Relaxed crystal structures

CO2 (Pa-3), no spin, relaxed in r2SCAN+rVV10:
{"group": "Pa-3", "cell": {"a": 5.442}, "sites": [["C", "4a", 0, 0, 0], ["O", "8c", 0.1231, 0.1231, 0.1231]]}

BiOCl (P4/nmm), no spin, relaxed in r2SCAN+rVV10:
{"group": "P4/nmm", "origin": 2, "cell": {"a": 3.887, "c": 7.377}, "sites": [["Bi", "2c", 0.25, 0.25, 0.17], ["Cl", "2c", 0.25, 0.25, 0.6492], ["O", "2a", 0.75, 0.25, 0]]}
